Relaxed crystal structures

Ag2ScSbO5 (I4/mmm), relaxed in r2SCAN+rVV10:
{"group": "I4/mmm", "cell": {"a": 5.56, "c": 18.013}, "sites": [["Ag", "8f", 0.25, 0.25, 0.25], ["Sc", "4e", 0, 0, 0.1023], ["Sb", "4e", 0, 0, 0.3944], ["O", "2a", 0, 0, 0], ["O", "2b", 0, 0, 0.5], ["O", "16m", 0.2404, 0.2404, 0.3664]]}

Ag2ScSbO5 (C2), relaxed in r2SCAN+rVV10:
{"group": "C2", "cell": {"a": 5.457, "b": 15.646, "c": 6.613, "beta": 108.32}, "sites": [["Sc", "2a", 0, 0.195, 0], ["Sc", "2a", 0, 0.4078, 0], ["Sb", "2a", 0, 0.6012, 0], ["Sb", "2a", 0, 0.8029, 0], ["Ag", "2b", 0.5, 0.0093, 0.5], ["Ag", "2b", 0.5, 0.3921, 0.5], ["Ag", "2b", 0.5, 0.5973, 0.5], ["Ag", "2b", 0.5, 0.8041, 0.5], ["O", "4c", 0.4434, 0.0087, 0.1788], ["O", "4c", 0.4075, 0.2025, 0.161], ["O", "4c", 0.3875, 0.3848, 0.1729], ["O", "4c", 0.3665, 0.6113, 0.1708], ["O", "4c", 0.3786, 0.8028, 0.1652]]}

Ag2ScSbO5 (C2), relaxed in r2SCAN+rVV10:
{"group": "C2", "cell": {"a": 5.486, "b": 15.299, "c": 6.216, "beta": 111.15}, "sites": [["Sc", "2a", 0, 0.195, 0], ["Sc", "2a", 0, 0.8131, 0], ["Sb", "2a", 0, 0.4028, 0], ["Sb", "2a", 0, 0.602, 0], ["Ag", "2b", 0.5, 0.9921, 0.5], ["Ag", "2b", 0.5, 0.2089, 0.5], ["Ag", "2b", 0.5, 0.4095, 0.5], ["Ag", "2b", 0.5, 0.6094, 0.5], ["O", "4c", 0.7089, 0.0031, 0.1933], ["O", "4c", 0.738, 0.1961, 0.183], ["O", "4c", 0.7403, 0.8078, 0.1841], ["O", "4c", 0.7829, 0.3958, 0.189], ["O", "4c", 0.7845, 0.6109, 0.195]]}

Ag2ScSbO5 (Imm2), relaxed in r2SCAN+rVV10:
{"group": "Imm2", "cell": {"a": 6.661, "b": 34.139, "c": 6.302}, "sites": [["Sc", "2a", 0, 0, 0], ["Sb", "2a", 0, 0, 0.5124], ["Sb", "2b", 0.5, 0, 0.2593], ["Sc", "2b", 0.5, 0, 0.7535], ["Sc", "4d", 0, 0.1019, 0.2501], ["Sb", "4d", 0, 0.0961, 0.7672], ["Sb", "4d", 0.5, 0.0997, 0.0073], ["Sc", "4d", 0.5, 0.0944, 0.4988], ["O", "4c", 0.1964, 0, 0.2692], ["O", "4c", 0.1955, 0, 0.742], ["O", "4d", 0.5, 0.0388, 0.0231], ["O", "4d", 0.5, 0.0377, 0.4895], ["O", "4d", 0, 0.0597, 1.004], ["O", "4d", 0, 0.0592, 0.5148], ["O", "4d", 0, 0.1359, 0.9845], ["O", "4d", 0, 0.1354, 0.537], ["O", "8e", 0.3096, 0.1024, 0.2458], ["O", "8e", 0.3057, 0.0944, 0.7631], ["O", "4d", 0.5, 0.1557, -0.0533], ["O", "4d", 0, 0.2042, 0.2418], ["O", "4d", 0.5, 0.2133, 0.5562], ["Ag", "8e", 0.2538, 0.1859, 0.0821], ["Ag", "8e", 0.2287, 0.1828, 0.5672], ["Ag", "4d", 0.5, 0.2591, 0.3142], ["Ag", "4d", 0.5, 0.2399, 0.8882]]}

Ag2ScSbO5 (P3), relaxed in r2SCAN+rVV10:
{"group": "P3", "cell": {"a": 5.437, "c": 27.785}, "sites": [["Sb", "1b", "1/3", "2/3", -0.0025], ["Sb", "1c", "2/3", "1/3", 0], ["O", "3d", 0.353, -0.0047, 0.0373], ["O", "3d", 0.645, 0.0042, 0.964], ["Sc", "1a", 0, 0, 0.0797], ["Sc", "1a", 0, 0, 0.9083], ["O", "3d", 0.6898, 0.0274, 0.1197], ["Sb", "1c", "2/3", "1/3", 0.1553], ["Sc", "1b", "1/3", "2/3", 0.1497], ["O", "3d", 0.4052, 0.0045, 0.1966], ["Ag", "1a", 0, 0, 0.2223], ["Ag", "3d", 0.4986, -0.0002, 0.2708], ["O", "3d", 0.593, 0.992, 0.3438], ["Sb", "1b", "1/3", "2/3", 0.387], ["Sc", "1c", "2/3", "1/3", 0.3919], ["Ag", "1a", 0, 0, 0.326], ["O", "3d", 0.345, 0.9798, 0.4236], ["Ag", "3d", 0.3334, 0.0003, 0.4986], ["O", "3d", 0.3669, 0.0202, 0.5723], ["Sb", "1c", "2/3", "1/3", 0.6105], ["Sc", "1b", "1/3", "2/3", 0.6074], ["Ag", "1a", 0, 0, 0.6542], ["O", "3d", 0.5929, 0.0077, 0.6524], ["Ag", "3d", 0.6249, 0.0004, 0.7282], ["O", "3d", 0.6121, 0.9916, 0.8023], ["Sb", "1b", "1/3", "2/3", 0.8402], ["Sc", "1c", "2/3", "1/3", 0.8415], ["O", "3d", 0.3231, 0.973, 0.88]]}

Ag2ScSbO5 (P21/c), relaxed in r2SCAN+rVV10:
{"group": "P2_1/c", "cell": {"a": 6.206, "b": 12.795, "c": 6.237, "beta": 104.17}, "sites": [["Sb", "4e", 0.9482, 0.1057, 0.1142], ["Sc", "4e", 0.9456, 0.1135, 0.6059], ["O", "4e", 0.0841, 0.2427, 0.1409], ["O", "4e", 0.7322, 0.1319, 0.2944], ["O", "4e", 0.7401, 0.136, 0.8256], ["O", "4e", 0.1414, 0.0538, 0.3967], ["O", "4e", 0.1475, 0.0506, 0.9221], ["Ag", "4e", 0.4964, 0.0002, 0.2579], ["Ag", "4e", 0.4395, 0.2601, 0.2456]]}

Ag2ScSbO5 (P3), relaxed in r2SCAN+rVV10:
{"group": "P3", "cell": {"a": 5.414, "c": 29.164}, "sites": [["Sc", "1a", 0, 0, -0.0005], ["Sc", "1b", "1/3", "2/3", 0], ["Sc", "1c", "2/3", "1/3", -0.0004], ["O", "3d", 0.3333, 0.0009, 0.0355], ["Ag", "3d", 0.3337, 0.0003, 0.1067], ["O", "3d", 0.3343, 0, 0.1776], ["Sc", "1a", 0, 0, 0.2136], ["Sc", "1b", "1/3", "2/3", 0.2141], ["Sc", "1c", "2/3", "1/3", 0.2141], ["O", "3d", 0.6683, 0, 0.2498], ["Ag", "3d", 0.6621, 0.0002, 0.321], ["O", "3d", 0.6136, 0.0002, 0.3916], ["Sb", "1b", "1/3", "2/3", 0.4314], ["Sb", "1c", "2/3", "1/3", 0.4316], ["O", "3d", 0.3764, -0.0003, 0.466], ["Ag", "1a", 0, 0, 0.5148], ["O", "3d", 0.6291, 0.004, 0.5604], ["Sb", "1b", "1/3", "2/3", 0.5941], ["Sb", "1c", "2/3", "1/3", 0.5973], ["O", "3d", 0.3939, -0.0056, 0.6359], ["Ag", "1a", 0, 0, 0.6632], ["Ag", "1b", "1/3", "2/3", 0.7028], ["O", "3d", 0.719, 0.669, 0.7459], ["Sb", "1a", 0, 0, 0.7825], ["Sb", "1c", "2/3", "1/3", 0.7813], ["O", "3d", 0.9489, 0.6655, 0.8211], ["Ag", "3d", 0.6707, 0.0049, 0.8924], ["O", "3d", 0.6651, -0.0015, 0.9633]]}

Ag2ScSbO5 (P3), relaxed in r2SCAN+rVV10:
{"group": "P3", "cell": {"a": 5.435, "c": 28.234}, "sites": [["Sc", "1a", 0, 0, 0], ["O", "3d", 0.6874, 0.0297, 0.0412], ["Sb", "1c", "2/3", "1/3", 0.0767], ["Sc", "1b", "1/3", "2/3", 0.0694], ["O", "3d", 0.4122, 0.0026, 0.118], ["Ag", "1a", 0, 0, 0.1336], ["Ag", "3d", 0.5532, 0, 0.1885], ["O", "3d", 0.6148, -0.0002, 0.2623], ["Sb", "1b", "1/3", "2/3", 0.3035], ["Sb", "1c", "2/3", "1/3", 0.3035], ["O", "3d", 0.3794, 0.0001, 0.3395], ["Ag", "1a", 0, 0, 0.3881], ["O", "3d", 0.6207, 0, 0.4368], ["Sb", "1b", "1/3", "2/3", 0.4728], ["Sb", "1c", "2/3", "1/3", 0.4728], ["O", "3d", 0.3868, 0, 0.5137], ["Ag", "3d", 0.3379, 0, 0.5868], ["O", "3d", 0.3301, -0.0001, 0.6601], ["Sc", "1a", 0, 0, 0.6985], ["Sc", "1b", "1/3", "2/3", 0.6966], ["Sc", "1c", "2/3", "1/3", 0.6966], ["O", "3d", 0.6648, 0.0003, 0.7344], ["Ag", "3d", 0.6274, -0.0012, 0.8076], ["Ag", "1a", 0, 0, 0.8779], ["O", "3d", 0.582, 0.999, 0.8814], ["Sb", "1b", "1/3", "2/3", 0.9221], ["Sc", "1c", "2/3", "1/3", 0.929], ["O", "3d", 0.3107, 0.969, 0.958]]}

Ag2ScSbO5 (Pnna), relaxed in r2SCAN+rVV10:
{"group": "Pnna", "cell": {"a": 5.532, "b": 5.776, "c": 14.549}, "sites": [["Ag", "4c", 0.25, 0, 0.0504], ["Ag", "4c", 0.25, 0, 0.8192], ["Sc", "4c", 0.25, 0, 0.5599], ["Sb", "4c", 0.25, 0, 0.3314], ["O", "4d", 0.1138, 0.25, 0.25], ["O", "8e", 0.0513, 0.172, 0.6558], ["O", "8e", 0.0943, 0.1709, 0.4419]]}

Ag2ScSbO5 (P-1), relaxed in r2SCAN+rVV10:
{"group": "P-1", "cell": {"a": 6.41, "b": 12.577, "c": 6.273, "alpha": 93.1, "beta": 95.71, "gamma": 92.32}, "sites": [["Sb", "2i", 0.9537, 0.1123, 0.1346], ["Sc", "2i", 0.9431, 0.1183, 0.6307], ["O", "2i", 0.0861, 0.2515, 0.1363], ["O", "2i", 0.7578, 0.1268, 0.3511], ["O", "2i", 0.7623, 0.1362, 0.883], ["O", "2i", 0.1314, 0.0579, 0.3819], ["O", "2i", 0.1338, 0.0526, 0.9045], ["Sb", "2i", 0.9175, 0.3969, 0.6049], ["Sc", "2i", 0.9095, 0.3914, 0.0967], ["O", "2i", 0.068, 0.2629, 0.6232], ["O", "2i", 0.7152, 0.3666, 0.8123], ["O", "2i", 0.7275, 0.3608, 0.3437], ["O", "2i", 0.112, 0.4436, 0.8674], ["O", "2i", 0.1271, 0.4441, 0.3957], ["Ag", "2i", 0.4006, 0.3149, 0.2686], ["Ag", "2i", 0.3907, 0.3211, 0.7426], ["Ag", "2i", 0.4466, 0.0965, 0.3748], ["Ag", "2i", 0.4461, 0.1064, 0.8941]]}

Ag2ScSbO5 (C2/c), relaxed in r2SCAN+rVV10:
{"group": "C2/c", "cell": {"a": 17.57, "b": 5.513, "c": 10.234, "beta": 101.5}, "sites": [["Ag", "4a", 0, 0, 0], ["Ag", "4e", 0, 0.2738, 0.25], ["Ag", "8f", 0.0828, 0.2452, 0.8068], ["Sc", "8f", 0.1834, 0.1767, 0.1808], ["Sb", "8f", 0.1689, 0.3368, 0.5173], ["O", "8f", 0.1055, 0.1281, 0.6143], ["O", "8f", 0.111, 0.3628, 0.0118], ["O", "8f", 0.1203, 0.234, 0.334], ["O", "8f", 0.2241, 0.4707, 0.6905], ["O", "8f", 0.237, 0.0404, 0.5486]]}
